Relaxed structures from a DFT study of an O vacancy near the interface of HfO2/SiO2 on Si(001)

They can include metastable forms and reference structures, such as a clean host or a free molecule. Learned potentials proposed many of the starting structures, and made any amorphous part.

A periodic cell (H4Hf33O129Si122), relaxed in r2SCAN:
288
Lattice="10.8885 0 0 0 10.8885 0 1.0762 -0.3654 37.9438" pbc="T T T"
O 2.89 2.717 0.121
O 8.36 8.097 0.182
Si 9.491 9.266 0.247
Si 4.062 3.851 0.264
Si 1.621 1.729 0.399
Si 2.039 7.052 0.354
Si 4.149 9.382 0.411
Si 7.541 1.794 0.548
Si 7.23 6.967 0.483
Si 9.221 3.572 0.593
Si 0.283 8.15 1.527
Si 2.866 0.047 1.6
Si 5.712 2.781 1.638
Si 8.52 0.016 1.7
Si 3.064 5.46 1.7
Si 5.677 8.191 1.743
Si 0.142 2.76 1.847
Si 8.347 5.379 1.782
Si 4.318 1.37 2.965
Si 9.832 6.786 2.984
Si 1.578 9.522 2.992
Si 7.084 9.565 3.045
Si 1.61 4.149 3.063
Si 4.388 6.789 3.119
Si 9.83 1.282 3.184
Si 6.974 4.093 3.15
Si 5.681 0.021 4.38
Si 2.983 2.731 4.372
Si 8.401 2.696 4.436
Si 0.266 5.483 4.434
Si 2.965 8.178 4.382
Si 8.46 8.157 4.366
Si 5.698 5.457 4.53
Si 0.309 10.827 4.489
Si 7.04 1.349 5.784
Si 1.667 1.359 5.788
Si 4.312 4.066 5.805
Si 9.793 4.077 5.774
Si 1.627 6.83 5.783
Si 7.118 6.822 5.804
Si 4.344 9.528 5.763
Si 9.796 9.482 5.799
Si 8.425 -0.017 7.12
Si 0.278 2.715 7.136
Si 5.701 2.715 7.147
Si 2.974 5.457 7.14
Si 5.726 8.179 7.142
Si 3.016 0.004 7.164
Si 8.458 5.436 7.168
Si 0.273 8.145 7.171
Si 9.789 1.341 8.485
Si 4.386 1.358 8.537
Si 1.634 4.094 8.503
Si 7.072 4.063 8.508
Si 4.364 6.793 8.501
Si 9.82 6.785 8.549
Si 1.642 9.512 8.51
Si 7.097 9.53 8.516
Si 11.133 -0.038 9.847
Si 5.769 0.007 9.892
Si 8.426 2.688 9.867
Si 3.027 2.761 9.855
Si 0.29 5.42 9.905
Si 5.722 5.428 9.871
Si 3.027 8.167 9.873
Si 8.448 8.161 9.888
Si 1.641 1.355 11.104
Si 9.773 4.05 11.221
Si 1.671 6.801 11.239
Si 7.075 6.793 11.228
Si 4.432 9.515 11.229
Si 7.114 1.338 11.311
Si 4.398 4.081 11.288
Si 9.789 9.515 11.289
Si 3.044 0.064 12.445
Si 11.147 2.622 12.481
Si 8.428 5.44 12.583
Si 3.059 5.496 12.627
Si 11.192 8.148 12.606
Si 5.78 8.155 12.648
Si 8.423 -0.059 12.728
Si 5.767 2.713 12.68
Si 1.619 4.031 13.74
Si 1.76 9.56 13.792
Si 4.376 1.297 13.963
Si 9.885 1.276 13.994
Si 7.122 4.102 14.046
Si 9.812 6.782 13.955
Si 4.385 6.872 14.071
Si 7.101 9.448 14.18
Si 2.721 2.514 15.093
Si 11.016 5.156 15.107
Si 0.681 0.134 15.242
Si 8.814 2.938 15.225
Si 3.4 8.709 15.228
Si 5.189 10.367 15.255
Si 5.983 5.733 15.367
Si 8.353 7.827 15.507
O 1.663 1.381 15.589
O 9.928 4.055 15.73
O 7.171 6.749 15.872
H 0.913 5.802 16.182
O 8.201 2.164 16.529
O 3.084 3.276 16.482
H 5.461 -0.1 16.659
O 5.218 5.287 16.737
O 2.631 8.522 16.695
O 0.574 10.275 16.703
O 9.112 8.153 16.942
Si 1.571 9.358 17.622
Si 7.851 2.599 18.048
Si 2.541 3.366 18.006
O 6.411 3.354 18.012
O 10.101 5.97 18.02
O 1.028 3.991 18.07
Si 5.314 4.536 18.156
Si 9.958 7.58 18.223
O 0.531 8.312 18.337
O 9.156 3.49 18.514
Si 10.461 4.503 18.643
O 2.511 10.23 18.645
O 2.447 1.923 18.709
O 3.802 4.179 18.672
O 7.522 1.273 18.927
O 4.825 0.913 19.194
O 5.969 5.471 19.306
Si 3.209 0.656 19.364
O 9.129 7.838 19.625
Si 6.318 0.624 19.837
O 6.353 9.868 19.807
O 10.679 4.727 20.22
Si 6.316 5.116 20.848
O 2.958 0.577 20.948
Si 10.76 1.299 20.983
O 7.771 4.515 21.196
Si 9.147 8.077 21.229
Hf 5.858 8.684 21.258
O 6.615 1.159 21.352
O 5.159 4.122 21.441
O 6.261 6.596 21.52
O 3.096 5.739 21.67
O 10.151 9.198 21.686
O 4.001 8.192 21.832
Hf 9.701 4.545 21.858
O 10.166 2.528 22.008
O 7.734 8.531 21.981
O 9.31 6.658 22.066
O 1.397 7.73 22.12
O 2.69 3.149 22.187
Si 3.755 4.349 22.184
O 11.293 0.436 22.296
Si 2.856 7.18 22.355
O 5.363 10.165 22.531
Hf 2.96 1.038 22.86
Hf 11.503 9.294 23.128
O 11.259 4.936 23.171
Hf 6.461 0.865 23.345
Hf 7.521 6.643 23.297
O 2.53 9.922 23.311
O 4.776 1.927 23.518
O 8.294 1.975 23.83
O 3.767 4.589 23.844
O 6.408 5.011 23.805
O 1.512 1.897 23.902
O 8.804 4.903 23.932
Hf 10.365 1.61 23.965
O 3.233 7.206 24.024
O 5.796 7.606 24.01
Hf 4.378 9.181 24.094
Hf 1.761 3.9 24.227
O 11.387 7.872 24.659
O 10.542 10.633 24.669
Hf 10.349 6.085 24.75
O 8.637 7.478 24.769
O 6.104 10.214 24.828
O 3.583 0.393 25.038
Hf 7.426 3.601 24.963
Hf 4.968 5.927 24.966
O 10.863 3.16 25.272
O 6.504 1.708 25.441
O 1.287 5.526 25.525
Hf 4.466 2.222 25.671
O 2.655 3.074 25.942
O 5.52 4.032 25.91
Hf 2.094 7.362 26.001
O 3.655 8.814 26.011
O 6.614 6.311 26.309
O 3.694 6.054 26.49
O 8.53 9.799 26.465
O 9.69 6.034 26.615
Hf 6.751 -0.198 26.675
O 1.365 0.815 26.824
Hf 8.211 7.623 26.768
O 1.211 9.162 26.843
Hf 10.447 10.45 26.754
O 7.916 3.779 26.859
Hf 2.94 10.516 26.88
O 9.831 1.478 26.976
Hf 0.868 2.76 27.164
O 4.625 0.931 27.305
O 6.426 8.875 27.52
Hf 6.437 4.945 27.864
O 9.894 7.986 28.006
O 7.179 1.173 28.124
O 1.906 6.971 28.068
O 10.297 3.944 28.19
Hf 8.793 2.517 28.334
O 2.143 3.862 28.328
O 4.831 3.716 28.447
Hf 3.319 5.522 28.486
O 7.937 6.207 28.542
Hf 9.868 5.887 28.744
O 5.163 6.438 28.824
O 2.695 9.774 28.849
O 10.548 10.378 28.835
Hf 11.647 8.549 28.955
Hf 5.528 1.911 29.171
O 0.866 1.908 29.321
O 7.234 3.498 29.372
Hf 5.712 8.377 29.359
O 5.346 10.534 29.634
O 3.661 1.545 29.864
O 11.003 6.965 30.09
O 9.204 1.9 30.231
Hf 2.302 3.013 30.187
O 7.325 8.256 30.346
O 2.87 5.149 30.378
Hf 3.544 10.402 30.498
Hf 10.836 0.526 30.552
O 9.48 4.688 30.74
O 4.354 8.513 30.862
O 11.732 9.395 30.858
O 5.797 2.524 31.211
Hf 7.869 3.27 31.365
O 1.885 0.889 31.584
O 1.006 3.723 31.639
Si 7.66 8.443 31.916
Si 10.525 4.531 31.954
O 3.455 3.408 32.06
O 7.025 4.95 32.066
Hf 11.113 7.897 32.121
O 9.832 0.132 32.25
O 2.348 7.24 32.237
O 9.122 7.881 32.177
O 7.412 9.989 32.298
Hf 2.468 5.213 32.449
Si 4.784 2.618 32.493
O 7.763 1.744 32.613
O 11.185 5.846 32.609
O 6.458 7.62 32.735
O 3.143 9.861 32.672
O 4.206 1.132 32.849
Si 8.363 0.282 32.903
O 4.686 5.974 32.935
Hf 4.009 7.982 32.932
Si 2.688 0.5 32.97
O 9.731 3.612 33.065
Si 6.337 5.968 33.082
O 5.408 3.318 33.828
O 11.159 8.738 33.915
O 1.888 0.803 34.303
O 2.405 5.225 34.41
O 8.237 0.093 34.526
O 7.158 5.869 34.493
Si 9.958 3.459 34.723
O 3.379 7.65 34.795
O 11.485 2.903 35.069
O 9.231 7.488 35.234
O 8.766 2.53 35.258
O 3.465 2.555 35.319
O 9.611 4.934 35.276
Si 1.934 1.973 35.437
Si 5.094 2.807 35.361
Si 2.418 6.48 35.428
Si 10.73 8.156 35.351
O 6.18 1.58 35.515
Si 8.458 6.081 35.462
Si 7.794 1.258 35.554
O 11.798 7 35.722
O 5.435 3.816 36.6
O 10.798 9.239 36.593
O 1.864 1.278 36.902
O 2.866 5.914 36.887
O 8.155 0.787 37.048
O 7.85 6.01 36.969
H 5.884 9.588 37.15
H 10.786 3.636 37.211
O 4.151 7.877 37.87

A periodic cell (H4Hf33O129Si122), relaxed in r2SCAN:
288
Lattice="10.8885 0 0 0 10.8885 0 1.0762 -0.3654 37.9438" pbc="T T T"
O 2.855 2.732 0.133
O 8.315 8.116 0.186
Si 4.033 3.858 0.278
Si 9.46 9.271 0.252
Si 1.589 1.738 0.405
Si 2 7.049 0.361
Si 4.101 9.388 0.409
Si 7.197 6.975 0.483
Si 7.508 1.801 0.554
Si 9.18 3.58 0.594
Si 0.239 8.146 1.531
Si 2.821 0.052 1.602
Si 5.672 2.779 1.643
Si 8.479 0.021 1.702
Si 3.023 5.463 1.709
Si 5.629 8.195 1.735
Si 0.098 2.765 1.845
Si 8.303 5.386 1.785
Si 4.267 1.376 2.967
Si 9.78 6.793 2.987
Si 1.526 9.529 2.989
Si 7.031 9.573 3.038
Si 6.924 4.102 3.149
Si 1.558 4.157 3.063
Si 4.338 6.802 3.12
Si 9.779 1.294 3.185
Si 5.623 0.024 4.377
Si 2.924 2.735 4.37
Si 8.344 2.703 4.434
Si 0.208 5.487 4.433
Si 2.906 8.186 4.379
Si 8.399 8.163 4.362
Si 5.64 5.462 4.527
Si 0.251 10.832 4.485
Si 1.601 1.366 5.783
Si 6.975 1.359 5.777
Si 4.247 4.075 5.798
Si 9.728 4.087 5.77
Si 1.562 6.841 5.778
Si 7.052 6.831 5.799
Si 4.279 9.538 5.759
Si 9.729 9.493 5.791
Si 8.354 -0.009 7.11
Si 0.207 2.721 7.128
Si 5.629 2.721 7.139
Si 2.904 5.465 7.13
Si 5.654 8.183 7.134
Si 2.943 0.01 7.158
Si 8.386 5.443 7.161
Si 11.086 8.153 7.162
Si 4.306 1.368 8.527
Si 9.709 1.353 8.475
Si 1.558 4.106 8.489
Si 6.993 4.074 8.499
Si 4.286 6.801 8.493
Si 9.737 6.8 8.539
Si 1.562 9.521 8.502
Si 7.02 9.538 8.501
Si 11.047 -0.028 9.834
Si 2.945 2.773 9.841
Si 5.683 0.007 9.873
Si 8.34 2.697 9.855
Si 5.638 5.435 9.864
Si 11.095 5.432 9.884
Si 2.939 8.168 9.862
Si 8.356 8.17 9.879
Si 1.552 1.37 11.084
Si 9.685 4.072 11.197
Si 1.577 6.805 11.229
Si 6.977 6.808 11.226
Si 4.342 9.518 11.21
Si 7.016 1.343 11.288
Si 4.308 4.093 11.279
Si 9.694 9.528 11.272
Si 2.958 0.073 12.414
Si 11.053 2.644 12.45
Si 2.957 5.498 12.621
Si 8.341 5.456 12.566
Si 11.095 8.161 12.584
Si 8.313 -0.051 12.706
Si 5.666 2.71 12.661
Si 5.66 8.154 12.652
Si 1.523 4.027 13.735
Si 1.658 9.588 13.753
Si 4.266 1.301 13.949
Si 9.767 1.314 13.942
Si 9.712 6.812 13.944
Si 7.022 4.107 14.005
Si 4.244 6.882 14.089
Si 6.976 9.468 14.163
Si 2.609 2.497 15.098
Si 10.93 5.187 15.079
Si 0.538 0.163 15.166
Si 8.721 2.973 15.199
Si 3.255 8.749 15.242
Si 5.861 5.706 15.326
Si 5.071 10.382 15.257
Si 8.204 7.838 15.472
O 1.549 1.364 15.619
O 9.841 4.083 15.684
O 7.035 6.744 15.793
H 0.834 5.828 16.151
O 8.141 2.233 16.535
O 3.041 3.271 16.459
O 11.165 10.228 16.564
H 5.353 -0.076 16.658
O 5.192 5.215 16.726
O 2.45 8.625 16.701
O 8.861 8.13 16.958
Si 1.248 9.35 17.544
Si 2.546 3.383 17.996
O 9.991 5.945 17.951
Si 7.916 2.685 18.07
O 6.452 3.385 18.128
O 1.062 4.069 18.065
Si 5.326 4.549 18.182
Si 9.734 7.524 18.195
O 11.171 8.262 18.25
O 9.243 3.521 18.505
Si 10.496 4.561 18.642
O 2.472 1.928 18.661
O 3.82 4.155 18.677
O 1.94 10.257 18.689
O 7.77 1.398 19.01
O 5.944 5.57 19.281
Si 1.881 0.735 19.56
O 8.946 7.712 19.632
O 11.199 1.075 19.866
O 6.99 10.071 20.096
O 10.724 4.831 20.209
Si 7.85 0.565 20.39
Si 6.396 5.234 20.804
O 2.732 0.609 20.923
Si 10.111 0.995 21.059
O 7.841 4.588 21.089
Si 9.214 7.998 21.213
Hf 6.077 8.855 21.339
O 10.391 8.998 21.437
O 5.294 4.212 21.454
O 6.405 6.72 21.484
O 3.268 5.819 21.65
O 7.188 1.24 21.7
Hf 9.732 4.495 21.82
O 10.01 2.47 21.891
O 4.177 8.301 21.885
O 9.368 6.622 22.108
O 1.562 7.767 22.108
O 7.91 8.58 22.122
O 2.86 3.199 22.179
Si 3.893 4.428 22.199
Si 3.026 7.254 22.344
O 10.776 0.27 22.375
O 5.401 10.345 22.559
Hf 3.124 1.088 22.796
O 11.293 4.859 23.138
Hf 0.661 9.279 23.079
Hf 7.597 6.674 23.335
O 2.537 10.008 23.283
Hf 6.57 0.905 23.559
O 4.905 2.02 23.585
O 1.535 1.844 23.673
O 6.461 5.059 23.816
O 3.828 4.667 23.852
Hf 10.394 1.578 23.972
O 8.389 2.044 24.037
O 8.856 4.906 23.954
O 3.341 7.269 24.024
O 5.884 7.668 24.022
Hf 4.427 9.242 24.096
Hf 1.835 3.866 24.16
O 11.451 7.874 24.615
Hf 10.426 6.075 24.724
O 8.725 7.491 24.795
O 10.652 10.647 24.76
O 6.202 10.193 24.89
O 3.696 0.392 25.03
Hf 7.49 3.665 25.018
Hf 5.037 5.982 24.977
O 11.001 3.127 25.257
O 1.381 5.531 25.447
O 6.569 1.714 25.565
Hf 4.537 2.245 25.723
O 2.703 3.04 25.875
O 5.573 4.062 25.927
Hf 2.147 7.368 25.985
O 3.708 8.822 26.001
O 6.696 6.309 26.321
O 3.751 6.082 26.496
O 8.587 9.811 26.523
O 9.796 6.039 26.606
Hf 6.799 -0.209 26.761
Hf 8.291 7.626 26.787
Hf 10.508 10.457 26.79
O 1.448 0.816 26.858
O 7.986 3.799 26.911
O 1.268 9.155 26.855
Hf 3.009 10.514 26.886
O 9.914 1.495 27.026
Hf 0.926 2.754 27.147
O 4.679 0.914 27.341
O 6.481 8.848 27.554
Hf 6.498 4.952 27.893
O 9.962 7.99 28.02
O 1.927 6.94 28.051
O 7.257 1.164 28.195
O 10.381 3.95 28.201
O 2.238 3.825 28.301
Hf 8.866 2.532 28.376
O 4.898 3.692 28.444
Hf 3.361 5.514 28.475
O 8.018 6.208 28.544
Hf 9.951 5.892 28.744
O 5.209 6.421 28.841
O 2.77 9.749 28.846
O 10.618 10.372 28.878
Hf 0.831 8.548 28.968
Hf 5.588 1.909 29.206
O 0.915 1.91 29.349
O 7.29 3.505 29.404
Hf 5.749 8.363 29.385
O 5.393 10.517 29.657
O 3.715 1.538 29.89
O 11.064 6.974 30.106
Hf 2.351 3.01 30.188
O 9.27 1.915 30.27
O 2.89 5.153 30.364
O 7.364 8.233 30.363
Hf 3.583 10.392 30.511
Hf 10.895 0.528 30.582
O 9.532 4.698 30.738
O 4.387 8.502 30.884
O 0.936 9.395 30.878
O 5.846 2.527 31.236
Hf 7.923 3.276 31.392
O 1.937 0.89 31.602
O 1.053 3.724 31.649
Si 7.702 8.436 31.93
Si 10.572 4.537 31.955
O 3.503 3.421 32.053
O 7.063 4.958 32.07
Hf 11.16 7.903 32.13
O 9.166 7.88 32.186
O 9.875 0.118 32.269
O 2.387 7.247 32.255
O 7.452 9.985 32.299
Hf 2.51 5.22 32.449
Si 4.824 2.631 32.508
O 7.806 1.738 32.625
O 11.229 5.851 32.615
O 3.204 9.87 32.697
O 6.496 7.621 32.754
Si 8.401 0.275 32.913
O 4.247 1.153 32.886
O 4.716 5.977 32.934
Si 2.737 0.507 32.99
Hf 4.047 7.986 32.956
O 9.757 3.622 33.06
Si 6.366 5.968 33.086
O 5.429 3.345 33.845
O 11.184 8.743 33.926
O 1.911 0.803 34.31
O 2.429 5.221 34.41
O 8.254 0.087 34.536
O 7.173 5.86 34.501
Si 9.973 3.462 34.722
O 3.405 7.639 34.813
O 11.498 2.908 35.067
O 8.779 2.531 35.25
O 9.244 7.485 35.236
O 3.475 2.56 35.327
O 9.625 4.935 35.278
Si 1.944 1.978 35.438
Si 5.103 2.817 35.37
Si 2.431 6.472 35.433
Si 10.743 8.155 35.355
Si 7.802 1.262 35.549
O 6.189 1.59 35.511
Si 8.471 6.079 35.466
O 11.812 6.998 35.721
O 5.43 3.817 36.619
O 10.794 9.234 36.601
O 1.851 1.283 36.901
O 2.857 5.897 36.895
O 8.147 0.795 37.048
O 7.849 6.007 36.966
H 5.828 9.596 37.144
H 10.742 3.638 37.209
O 4.096 7.887 37.875

A periodic cell (H4Hf33O129Si122), relaxed in r2SCAN:
288
Lattice="10.8885 0 0 0 10.8885 0 1.0762 -0.3654 37.9438" pbc="T T T"
O 2.888 2.689 0.119
O 8.358 8.069 0.184
Si 4.057 3.826 0.274
Si 9.488 9.239 0.254
Si 1.617 1.702 0.397
Si 2.034 7.019 0.352
Si 4.144 9.348 0.403
Si 7.538 1.768 0.542
Si 7.231 6.937 0.489
Si 9.217 3.543 0.587
Si 0.279 8.118 1.526
Si 2.861 0.014 1.591
Si 5.708 2.749 1.636
Si 8.511 -0.011 1.697
Si 3.055 5.431 1.703
Si 5.67 8.16 1.738
Si 0.136 2.729 1.843
Si 8.345 5.346 1.782
Si 4.313 1.335 2.957
Si 9.829 6.753 2.981
Si 1.575 9.49 2.985
Si 7.076 9.534 3.039
Si 1.602 4.117 3.06
Si 6.971 4.059 3.147
Si 4.382 6.759 3.116
Si 9.823 1.252 3.18
Si 5.673 -0.014 4.374
Si 2.976 2.695 4.363
Si 8.394 2.662 4.434
Si 0.259 5.449 4.43
Si 2.958 8.146 4.377
Si 8.452 8.124 4.356
Si 5.691 5.422 4.523
Si 0.302 10.793 4.48
Si 1.659 1.324 5.777
Si 7.031 1.312 5.778
Si 4.306 4.03 5.794
Si 9.787 4.043 5.768
Si 1.621 6.796 5.776
Si 7.111 6.788 5.794
Si 9.789 9.447 5.786
Si 4.337 9.494 5.756
Si 8.418 -0.056 7.109
Si 0.272 2.679 7.126
Si 5.691 2.678 7.138
Si 2.967 5.42 7.129
Si 5.719 8.141 7.131
Si 3.006 -0.031 7.153
Si 8.449 5.401 7.157
Si 0.261 8.108 7.159
Si 4.372 1.322 8.527
Si 9.78 1.304 8.471
Si 7.065 4.026 8.494
Si 1.63 4.056 8.491
Si 9.81 6.749 8.538
Si 4.358 6.753 8.487
Si 1.629 9.476 8.494
Si 7.092 9.488 8.504
Si 11.121 -0.075 9.831
Si 3.015 8.127 9.849
Si 5.762 -0.032 9.869
Si 8.417 2.649 9.852
Si 3.016 2.723 9.85
Si 0.281 5.38 9.886
Si 5.715 5.384 9.858
Si 8.435 8.117 9.882
Si 1.622 1.317 11.095
Si 9.768 4.009 11.203
Si 7.066 6.738 11.224
Si 1.662 6.76 11.215
Si 4.422 9.475 11.194
Si 7.099 1.301 11.291
Si 4.399 4.037 11.28
Si 9.775 9.481 11.271
Si 3.047 0.028 12.411
Si 11.125 2.583 12.477
Si 8.423 5.377 12.578
Si 3.05 5.452 12.601
Si 5.753 8.109 12.616
Si 11.184 8.111 12.573
Si 8.399 -0.094 12.707
Si 5.763 2.664 12.682
Si 1.623 3.984 13.718
Si 1.763 9.524 13.739
Si 9.804 6.748 13.921
Si 4.362 1.246 13.956
Si 9.842 1.245 13.991
Si 4.367 6.825 14.047
Si 7.134 4.029 14.063
Si 7.055 9.417 14.136
Si 2.716 2.471 15.092
Si 11.032 5.133 15.065
Si 0.664 0.108 15.158
Si 3.376 8.661 15.2
Si 8.831 2.892 15.31
Si 5.978 5.678 15.322
Si 5.164 10.32 15.264
Si 8.308 7.804 15.423
O 1.634 1.35 15.569
O 9.963 4.028 15.703
O 7.16 6.703 15.819
H 0.97 5.777 16.107
O 3.106 3.211 16.485
O 2.551 8.453 16.633
O 0.502 10.216 16.589
H 5.451 -0.158 16.666
O 8.325 2.198 16.718
O 5.234 5.19 16.686
O 9.06 8.188 16.843
Si 1.492 9.313 17.524
O 10.227 6.06 17.879
Si 2.629 3.349 18.023
O 6.573 3.461 18.129
O 1.194 4.122 18.123
Si 9.905 7.62 18.108
Si 8.062 2.831 18.191
Si 5.393 4.574 18.16
O 11.325 8.369 18.317
O 9.351 3.751 18.506
O 2.384 10.178 18.568
O 2.45 1.917 18.72
O 3.925 4.091 18.684
Si 10.655 4.704 18.654
O 5.938 5.668 19.219
O 8.008 1.804 19.44
Si 2.107 0.572 19.524
O 9.036 7.79 19.494
O 5.72 9.453 19.501
O 11.361 0.48 19.724
O 10.802 5.002 20.227
Si 6.278 5.463 20.777
Si 10.333 0.048 20.866
Si 8.547 1.444 20.915
O 2.819 0.596 20.966
O 7.767 4.949 21.148
Si 9.136 8.142 21.059
Hf 5.827 9.09 21.217
O 10.315 9.281 21.209
O 5.227 4.377 21.413
O 6.176 6.918 21.481
O 9.461 2.622 21.717
O 3.141 5.934 21.651
O 7.36 0.895 21.846
Hf 9.683 4.676 21.768
O 7.834 8.762 21.809
O 4.027 8.459 22.045
O 9.424 6.874 22.064
O 1.431 7.905 22.131
O 2.87 3.257 22.168
Si 3.83 4.548 22.178
O 10.947 0.369 22.347
Si 2.9 7.354 22.382
O 5.022 -0.194 22.632
Hf 3.219 1.177 22.83
O 11.219 4.842 23.121
Hf 7.497 6.816 23.195
Hf 11.539 9.393 23.209
O 2.423 10.1 23.485
Hf 6.463 0.967 23.656
O 1.51 1.928 23.66
O 4.918 2.231 23.692
O 3.759 4.797 23.823
O 6.421 5.208 23.761
Hf 10.357 1.685 23.883
O 8.797 5.019 23.856
O 8.328 2.151 24.062
O 3.209 7.329 24.057
O 5.818 7.741 24.057
Hf 4.387 9.307 24.094
Hf 1.824 3.908 24.166
O 10.524 -0.107 24.732
Hf 10.338 6.137 24.701
O 8.619 7.545 24.74
O 11.354 7.956 24.659
O 6.213 10.199 24.845
Hf 7.452 3.778 24.945
Hf 4.987 6.066 24.96
O 3.719 0.527 25.117
O 10.944 3.147 25.245
O 1.294 5.593 25.425
O 6.528 1.718 25.656
O 5.561 4.164 25.829
O 2.67 3.111 25.882
Hf 4.548 2.345 25.984
Hf 2.078 7.417 25.968
O 3.649 8.86 25.998
O 6.63 6.34 26.329
O 3.677 6.114 26.497
O 8.551 9.816 26.526
O 9.698 6.071 26.563
Hf 6.737 -0.2 26.765
O 1.414 0.858 26.849
Hf 8.216 7.649 26.753
Hf 10.447 10.526 26.782
O 7.946 3.815 26.863
O 1.188 9.196 26.852
Hf 2.97 10.537 26.884
O 9.897 1.55 27.056
Hf 0.886 2.788 27.132
O 4.726 0.728 27.418
O 6.432 8.835 27.565
Hf 6.426 4.904 27.818
O 9.875 7.975 28.042
O 4.968 3.312 28.064
O 1.831 6.985 28.051
O 7.305 1.094 28.229
O 10.349 3.997 28.188
O 2.247 3.836 28.303
Hf 8.82 2.577 28.368
Hf 3.21 5.602 28.462
O 7.928 6.179 28.524
Hf 9.86 5.92 28.748
O 5.13 6.314 28.829
O 2.702 9.75 28.849
O 10.541 10.401 28.866
Hf 11.62 8.586 28.969
Hf 5.613 1.766 29.234
O 0.887 1.929 29.341
O 7.207 3.495 29.392
Hf 5.715 8.282 29.379
O 5.391 10.464 29.727
O 3.694 1.507 29.883
O 11.01 6.983 30.107
Hf 2.339 2.99 30.19
O 9.24 1.959 30.264
O 2.915 5.119 30.367
O 7.313 8.169 30.381
Hf 3.548 10.36 30.504
Hf 10.849 0.556 30.576
O 9.472 4.715 30.733
O 4.325 8.438 30.844
O 11.739 9.409 30.877
O 5.788 2.546 31.229
Hf 7.866 3.288 31.381
O 1.904 0.887 31.597
O 1.01 3.734 31.608
Si 10.526 4.533 31.938
Si 7.659 8.426 31.94
O 3.441 3.388 32.087
O 7.035 4.971 32.077
Hf 11.117 7.896 32.13
O 2.344 7.23 32.246
O 9.125 7.879 32.206
O 9.832 0.144 32.258
O 7.418 9.985 32.267
Hf 2.459 5.204 32.444
Si 4.783 2.619 32.517
O 7.748 1.738 32.602
O 11.185 5.84 32.611
O 3.174 9.853 32.665
O 6.452 7.628 32.781
Si 8.354 0.279 32.894
O 4.227 1.13 32.883
O 4.687 5.964 32.941
Hf 4.011 7.963 32.944
Si 2.713 0.493 32.977
O 9.734 3.602 33.045
Si 6.335 5.968 33.105
O 5.409 3.329 33.845
O 11.165 8.729 33.928
O 1.902 0.777 34.309
O 2.403 5.207 34.402
O 8.214 0.077 34.514
O 7.153 5.854 34.513
Si 9.96 3.44 34.707
O 3.375 7.629 34.799
O 11.485 2.88 35.053
O 8.766 2.51 35.234
O 9.232 7.468 35.24
O 3.462 2.548 35.323
O 9.614 4.914 35.262
Si 1.935 1.955 35.435
Si 5.09 2.802 35.373
Si 2.414 6.455 35.429
Si 10.731 8.138 35.358
Si 7.788 1.244 35.546
O 6.176 1.575 35.517
Si 8.463 6.06 35.469
O 11.795 6.975 35.722
O 5.431 3.805 36.614
O 10.799 9.217 36.601
O 1.859 1.26 36.899
O 2.861 5.88 36.883
O 8.158 0.77 37.036
O 7.861 5.975 36.975
H 5.878 9.552 37.139
H 10.779 3.605 37.202
O 4.145 7.843 37.862
